Relaxed structures from a DFT study of Sb on P's site at the coherent twin boundary on (111) in InP (F-43m); a rotation twin

They can include metastable forms, forms that only their symmetry keeps from distorting, and reference structures, such as a clean host or a free molecule. Many lattices were held, and may come from another functional. Learned potentials proposed many of the starting structures, and made any amorphous part.

A periodic cell with the fault and a point defect at one site (120 In, 119 P and 1 Sb atoms), relaxed in r2SCAN:
240
Lattice="12.6145 -7.283 0 0 14.566 0 0 0 34.3467" pbc="T T T"
P 6.307 -3.641 2.563
P 10.512 -3.641 2.564
P 0.001 0 2.563
P 4.205 0.001 2.564
P 8.41 0 2.558
P 2.103 3.642 2.564
P 6.309 3.642 2.563
P 10.513 3.642 2.564
P 0 7.282 2.563
P 4.205 7.283 2.558
P 8.41 7.284 2.564
P 2.103 10.925 2.564
In 8.409 -4.854 3.419
In 2.103 -1.213 3.42
In 6.309 -1.212 3.417
In 10.511 -1.213 3.417
In 0.001 2.428 3.42
In 4.207 2.429 3.419
In 8.411 2.426 3.417
In 2.105 6.07 3.417
In 6.306 6.071 3.417
In 10.513 6.07 3.42
In 0.001 9.71 3.419
In 4.205 9.709 3.417
P 8.408 -4.854 5.992
P 2.105 -1.214 5.993
P 6.312 -1.212 5.989
P 10.508 -1.21 5.989
P 0.001 2.43 5.993
P 4.207 2.429 5.992
P 8.41 2.423 5.989
P 2.107 6.073 5.989
P 6.303 6.071 5.989
P 10.511 6.069 5.993
P 0.001 9.709 5.992
P 4.206 9.706 5.989
In 4.213 -2.432 6.839
In 0 4.864 6.839
In 8.403 4.852 6.839
In 10.51 -6.067 6.851
In 8.411 -2.427 6.856
In 2.106 1.216 6.85
In 6.307 1.214 6.856
In 10.513 1.215 6.856
In 4.205 4.856 6.856
In 2.103 8.498 6.856
In 6.309 8.497 6.856
In 0.001 12.136 6.85
P 10.512 -6.068 9.43
P 4.223 -2.438 9.415
P 8.413 -2.427 9.437
P 2.103 1.214 9.43
P 6.306 1.212 9.437
P 10.511 1.217 9.437
P 8.392 4.845 9.415
P 0 4.876 9.415
P 4.202 4.855 9.437
P 2.104 8.5 9.437
P 6.309 8.494 9.437
P 0 12.138 9.43
In 8.411 -4.856 10.292
In 2.123 -1.226 10.256
In 6.31 -1.216 10.293
In 10.513 -1.21 10.293
In 4.203 2.427 10.292
In 8.407 2.427 10.293
In 0 2.451 10.256
In 2.102 6.072 10.293
In 6.305 6.067 10.293
In 10.492 6.058 10.257
In 0 9.713 10.292
In 4.208 9.71 10.293
P 2.133 -1.231 12.822
P 0 2.463 12.823
P 10.483 6.053 12.823
P 8.407 -4.853 12.868
P 6.307 -1.214 12.868
P 10.513 -1.214 12.868
P 4.208 2.43 12.868
P 8.41 2.429 12.868
P 2.103 6.069 12.868
P 6.309 6.069 12.868
P 0 9.707 12.868
P 4.205 9.712 12.868
In 0.001 0.001 13.539
In 6.304 -3.64 13.731
In 10.507 -3.643 13.728
In 4.206 0.005 13.728
In 8.41 0.001 13.721
In 2.108 3.64 13.728
In 6.31 3.643 13.731
In 10.516 3.639 13.727
In 0 7.28 13.731
In 4.205 7.283 13.722
In 8.409 7.288 13.727
In 2.098 10.921 13.727
P 6.299 -3.636 16.307
P 10.485 -3.597 16.306
Sb 0 0 16.302
P 4.257 0 16.306
P 8.41 0 16.297
P 6.316 3.646 16.307
P 10.486 3.596 16.306
P 2.13 3.687 16.306
P -0.001 7.273 16.306
P 4.205 7.283 16.297
P 8.357 7.284 16.306
P 2.128 10.878 16.306
In 10.363 -5.985 17.23
In 4.199 -2.425 17.172
In 8.385 -2.407 17.171
In 6.338 1.224 17.171
In 10.506 1.182 17.17
In 2.251 1.299 17.231
In 0 4.849 17.172
In 4.23 4.876 17.171
In 8.414 4.858 17.172
In 2.108 8.464 17.17
In 6.276 8.508 17.171
In 0 11.967 17.23
P 4.206 -2.428 19.746
P 8.403 -2.426 19.748
P 6.313 1.219 19.748
P 10.513 1.206 19.748
P 0 4.856 19.746
P 4.212 4.857 19.748
P 8.409 4.855 19.746
P 2.1 8.489 19.748
P 6.302 8.502 19.748
P 10.483 -6.053 19.792
P 2.131 1.23 19.792
P 0 12.105 19.792
In 8.385 -4.842 20.639
In 2.106 -1.216 20.604
In 6.305 -1.208 20.607
In 10.508 -1.219 20.607
In 0 2.431 20.604
In 4.228 2.441 20.64
In 8.415 2.426 20.607
In 2.107 6.064 20.607
In 6.309 6.075 20.607
In 10.509 6.067 20.604
In -0.001 9.683 20.639
In 4.198 9.709 20.607
P 8.398 -4.849 23.205
P 2.103 -1.215 23.18
P 6.305 -1.212 23.181
P 10.511 -1.217 23.181
P 0 2.428 23.18
P 4.216 2.434 23.206
P 8.412 2.428 23.181
P 2.103 6.066 23.181
P 6.309 6.071 23.181
P 10.511 6.068 23.18
P 0 9.697 23.205
P 4.201 9.711 23.181
In 10.512 -3.642 24.046
In 0 0 24.04
In 4.204 0 24.046
In 8.409 0 24.044
In 2.102 3.64 24.046
In 10.512 3.642 24.046
In 4.204 7.282 24.044
In 8.41 7.283 24.046
In 2.101 10.924 24.046
In 6.296 -3.635 24.054
In 6.318 3.648 24.054
In 0 7.27 24.054
P 6.303 -3.639 26.632
P 10.513 -3.642 26.626
P 0 0 26.621
P 4.204 0 26.626
P 8.41 0 26.625
P 2.102 3.641 26.626
P 6.311 3.644 26.632
P 10.512 3.642 26.626
P 0 7.278 26.632
P 4.205 7.283 26.624
P 8.41 7.283 26.626
P 2.102 10.925 26.626
In 8.409 -4.855 27.477
In 2.101 -1.213 27.479
In 6.307 -1.211 27.482
In 10.51 -1.216 27.482
In 0 2.426 27.479
In 4.206 2.428 27.477
In 8.412 2.427 27.483
In 2.105 6.067 27.482
In 6.308 6.072 27.482
In 10.513 6.07 27.479
In 0 9.71 27.477
In 4.202 9.71 27.482
P 8.41 -4.855 30.051
P 2.102 -1.214 30.052
P 6.307 -1.213 30.055
P 10.511 -1.214 30.055
P 0 2.427 30.052
P 4.205 2.427 30.051
P 8.41 2.427 30.055
P 2.103 6.069 30.055
P 6.307 6.07 30.055
P 10.513 6.069 30.052
P 0 9.711 30.051
P 4.204 9.71 30.054
In 10.512 -6.069 30.908
In 4.204 -2.427 30.908
In 8.41 -2.429 30.908
In 2.103 1.214 30.908
In 6.307 1.215 30.908
In 10.513 1.214 30.908
In 0 4.854 30.908
In 4.205 4.854 30.908
In 8.411 4.856 30.908
In 2.102 8.497 30.908
In 6.308 8.498 30.908
In 0 12.138 30.908
P 10.512 -6.069 33.481
P 4.204 -2.427 33.481
P 8.41 -2.429 33.481
P 2.103 1.214 33.481
P 6.306 1.214 33.481
P 10.513 1.214 33.481
P 0 4.855 33.482
P 4.205 4.854 33.481
P 8.41 4.856 33.482
P 2.102 8.497 33.481
P 6.308 8.497 33.481
P 0 12.138 33.481
In 6.307 -3.641 34.337
In 10.512 -3.642 34.338
In 0 0 34.337
In 4.205 0 34.338
In 8.41 0 34.333
In 2.103 3.641 34.338
In 6.308 3.642 34.337
In 10.513 3.642 34.338
In 0 7.283 34.337
In 4.205 7.283 34.333
In 8.41 7.283 34.338
In 2.102 10.925 34.338
